Relaxed crystal structures

Ti6Ge (R-3m), relaxed in r2SCAN:
{"group": "R-3m", "cell": {"a": 2.951, "c": 47.546}, "sites": [["Ti", "6c", 0, 0, 0.0933], ["Ti", "6c", 0, 0, 0.1909], ["Ti", "6c", 0, 0, 0.2874], ["Ge", "3a", 0, 0, 0]]}

Ti6Ge (P63/m), relaxed in r2SCAN:
{"group": "P6_3/m", "cell": {"a": 7.683, "c": 4.535}, "sites": [["Ge", "2c", "1/3", "2/3", 0.25], ["Ti", "6h", 0.7441, 0.8312, 0.25], ["Ti", "6h", 0.9015, 0.4982, 0.25]]}

Ti6Ge (C2/m), relaxed in r2SCAN:
{"group": "C2/m", "cell": {"a": 9.473, "b": 3.663, "c": 6.902, "beta": 101.2}, "sites": [["Ti", "4i", 0.1427, 0, 0.4361], ["Ti", "4i", 0.2766, 0, 0.8568], ["Ti", "4i", 0.4397, 0, 0.2705], ["Ge", "2a", 0, 0, 0]]}

Ti6Ge (C2/m), no spin, relaxed in r2SCAN:
{"group": "C2/m", "cell": {"a": 9.285, "b": 3.912, "c": 6.445, "beta": 96.69}, "sites": [["Ti", "4i", 0.151, 0, 0.4104], ["Ti", "4i", 0.2787, 0, 0.8659], ["Ti", "4i", 0.4356, 0, 0.2866], ["Ge", "2a", 0, 0, 0]]}

Ti6Ge (P-6m2), relaxed in r2SCAN:
{"group": "P-6m2", "cell": {"a": 4.56, "c": 19.297}, "sites": [["Ge", "1c", "1/3", "2/3", 0], ["Ti", "1e", "2/3", "1/3", 0], ["Ge", "2i", "2/3", "1/3", 0.1388], ["Ti", "2h", "1/3", "2/3", 0.1383], ["Ti", "2i", "2/3", "1/3", 0.2771], ["Ti", "2h", "1/3", "2/3", 0.2877], ["Ti", "2i", "2/3", "1/3", 0.4256], ["Ti", "2h", "1/3", "2/3", 0.4281], ["Ti", "2g", 0, 0, 0.0689], ["Ti", "2g", 0, 0, 0.2061], ["Ti", "2g", 0, 0, 0.3525], ["Ti", "1b", 0, 0, 0.5]]}

Ti6Ge (P21/m), relaxed in r2SCAN:
{"group": "P2_1/m", "cell": {"a": 5.896, "b": 4.599, "c": 17.722, "beta": 104.96}, "sites": [["Ge", "2e", 0.1385, 0.25, 0.1832], ["Ge", "2e", 0.4282, 0.25, 0.907], ["Ti", "2e", 0.3075, 0.25, 0.0518], ["Ti", "2e", 0.7717, 0.25, 0.053], ["Ti", "2e", 0.6417, 0.25, 0.1928], ["Ti", "2e", 0.0024, 0.25, 0.327], ["Ti", "2e", 0.4758, 0.25, 0.3291], ["Ti", "2e", 0.8574, 0.25, 0.4728], ["Ti", "2e", 0.355, 0.25, 0.48], ["Ti", "2e", 0.7212, 0.25, 0.6176], ["Ti", "2e", 0.2236, 0.25, 0.6312], ["Ti", "2e", 0.5915, 0.25, 0.7733], ["Ti", "2e", 0.0577, 0.25, 0.7737], ["Ti", "2e", 0.9364, 0.25, 0.9198]]}

Ti6Ge (P31m), relaxed in r2SCAN:
{"group": "P31m", "cell": {"a": 7.814, "c": 22.092}, "sites": [["Ti", "3c", 0.2556, 0, 0], ["Ge", "3c", 0.6132, 0, 0.0002], ["Ti", "3c", 0.7482, 0, 0.1146], ["Ge", "3c", 0.3968, 0, 0.1165], ["Ti", "3c", 0.7301, 0, 0.8853], ["Ge", "3c", 0.3838, 0, 0.8805], ["Ti", "3c", 0.3256, 0, 0.2371], ["Ti", "3c", 0.6648, 0, 0.2458], ["Ti", "3c", 0.3245, 0, 0.7579], ["Ti", "3c", 0.6602, 0, 0.752], ["Ti", "3c", 0.3329, 0, 0.369], ["Ti", "3c", 0.6659, 0, 0.3718], ["Ti", "3c", 0.3335, 0, 0.6278], ["Ti", "3c", 0.6659, 0, 0.6264], ["Ti", "3c", 0.3338, 0, 0.4988], ["Ti", "3c", 0.6665, 0, 0.4992], ["Ti", "2b", "1/3", "2/3", 0.0577], ["Ti", "2b", "1/3", "2/3", 0.9404], ["Ti", "2b", "1/3", "2/3", 0.178], ["Ti", "2b", "1/3", "2/3", 0.8204], ["Ti", "2b", "1/3", "2/3", 0.3039], ["Ti", "2b", "1/3", "2/3", 0.6926], ["Ti", "2b", "1/3", "2/3", 0.4342], ["Ti", "2b", "1/3", "2/3", 0.5632], ["Ge", "1a", 0, 0, 0.196], ["Ti", "1a", 0, 0, 0.8121], ["Ti", "1a", 0, 0, 0.3131], ["Ti", "1a", 0, 0, 0.6903], ["Ti", "1a", 0, 0, 0.4355], ["Ti", "1a", 0, 0, 0.5631]]}

Ti6Ge (P-6m2), relaxed in r2SCAN:
{"group": "P-6m2", "cell": {"a": 4.553, "c": 57.896}, "sites": [["Ge", "1c", "1/3", "2/3", 0], ["Ti", "1e", "2/3", "1/3", 0], ["Ge", "2i", "2/3", "1/3", 0.046], ["Ti", "2h", "1/3", "2/3", 0.046], ["Ge", "2h", "1/3", "2/3", 0.0921], ["Ti", "2i", "2/3", "1/3", 0.092], ["Ge", "2i", "2/3", "1/3", 0.1381], ["Ti", "2h", "1/3", "2/3", 0.1381], ["Ge", "2h", "1/3", "2/3", 0.1844], ["Ti", "2i", "2/3", "1/3", 0.1841], ["Ti", "2h", "1/3", "2/3", 0.2305], ["Ti", "2i", "2/3", "1/3", 0.2341], ["Ti", "2h", "1/3", "2/3", 0.2799], ["Ti", "2i", "2/3", "1/3", 0.281], ["Ti", "2h", "1/3", "2/3", 0.3291], ["Ti", "2i", "2/3", "1/3", 0.3294], ["Ti", "2h", "1/3", "2/3", 0.378], ["Ti", "2i", "2/3", "1/3", 0.3781], ["Ti", "2h", "1/3", "2/3", 0.4268], ["Ti", "2i", "2/3", "1/3", 0.4269], ["Ti", "2h", "1/3", "2/3", 0.4756], ["Ti", "2i", "2/3", "1/3", 0.4756], ["Ti", "2g", 0, 0, 0.0229], ["Ti", "2g", 0, 0, 0.0692], ["Ti", "2g", 0, 0, 0.1148], ["Ti", "2g", 0, 0, 0.161], ["Ti", "2g", 0, 0, 0.2067], ["Ti", "2g", 0, 0, 0.2556], ["Ti", "2g", 0, 0, 0.3048], ["Ti", "2g", 0, 0, 0.3536], ["Ti", "2g", 0, 0, 0.4024], ["Ti", "2g", 0, 0, 0.4512], ["Ti", "1b", 0, 0, 0.5]]}

Ti6Ge (Cmcm), relaxed in r2SCAN:
{"group": "Cmcm", "cell": {"a": 4.558, "b": 55.341, "c": 5.51}, "sites": [["Ti", "4a", 0, 0, 0], ["Ti", "8f", 0, 0.1461, 0.0024], ["Ti", "8f", 0, 0.2848, -0.0005], ["Ti", "8f", 0, 0.4272, 0.0004], ["Ti", "4c", 0, 0.0483, 0.25], ["Ge", "4c", 0, 0.1921, 0.25], ["Ge", "4c", 0, 0.3311, 0.25], ["Ti", "4c", 0, 0.4756, 0.25], ["Ti", "4c", 0, 0.6203, 0.25], ["Ge", "4c", 0, 0.7612, 0.25], ["Ti", "4c", 0, 0.9019, 0.25], ["Ti", "4c", 0, 0.0972, 0.25], ["Ti", "4c", 0, 0.2385, 0.25], ["Ti", "4c", 0, 0.3789, 0.25], ["Ti", "4c", 0, 0.5241, 0.25], ["Ti", "4c", 0, 0.6688, 0.25], ["Ti", "4c", 0, 0.8078, 0.25], ["Ti", "4c", 0, 0.9515, 0.25]]}

Ti6Ge (Cmcm), relaxed in r2SCAN:
{"group": "Cmcm", "cell": {"a": 5.903, "b": 68.493, "c": 4.589}, "sites": [["Ti", "4c", 0, 0.0198, 0.25], ["Ti", "4c", 0, 0.1615, 0.25], ["Ti", "4c", 0, 0.2378, 0.25], ["Ti", "4c", 0, 0.3109, 0.25], ["Ti", "4c", 0, 0.4509, 0.25], ["Ti", "4c", 0, 0.5893, 0.25], ["Ti", "4c", 0, 0.6648, 0.25], ["Ti", "4c", 0, 0.7371, 0.25], ["Ti", "4c", 0, 0.8126, 0.25], ["Ti", "4c", 0, 0.8828, 0.25], ["Ti", "8g", 0.2333, 0.0559, 0.25], ["Ti", "8g", 0.2326, 0.4868, 0.25], ["Ti", "8g", 0.2327, 0.9179, 0.25], ["Ti", "8g", 0.2337, 0.6258, 0.25], ["Ti", "8g", 0.2361, 0.3489, 0.25], ["Ti", "8g", 0.2465, 0.2003, 0.25], ["Ti", "8g", 0.2469, 0.7748, 0.25], ["Ge", "4c", 0, 0.0923, 0.25], ["Ge", "4c", 0, 0.3851, 0.25], ["Ge", "4c", 0, 0.5232, 0.25], ["Ge", "4c", 0, 0.9542, 0.25]]}

Ti6Ge (C2/c), relaxed in r2SCAN:
{"group": "C2/c", "cell": {"a": 28.993, "b": 6.989, "c": 9.489, "beta": 100.49}, "sites": [["Ti", "8f", 0.0287, 0.0232, 0.1331], ["Ti", "8f", 0.0344, 0.2985, 0.891], ["Ti", "8f", 0.0448, 0.4145, 0.1991], ["Ti", "8f", 0.0927, 0.0397, 0.4026], ["Ti", "8f", 0.0991, 0.266, 0.7054], ["Ti", "8f", 0.1145, 0.2047, 0.132], ["Ti", "8f", 0.121, 0.4574, 0.4437], ["Ti", "8f", 0.1779, 0.4857, 0.7285], ["Ti", "8f", 0.1793, 0.2117, 0.9396], ["Ti", "8f", 0.181, 0.0999, 0.6473], ["Ti", "8f", 0.2353, 0.4502, 0.5082], ["Ti", "8f", 0.2412, 0.2162, 0.1997], ["Ge", "8f", 0.0364, 0.3075, 0.4632], ["Ge", "8f", 0.1782, 0.1759, 0.3755]]}
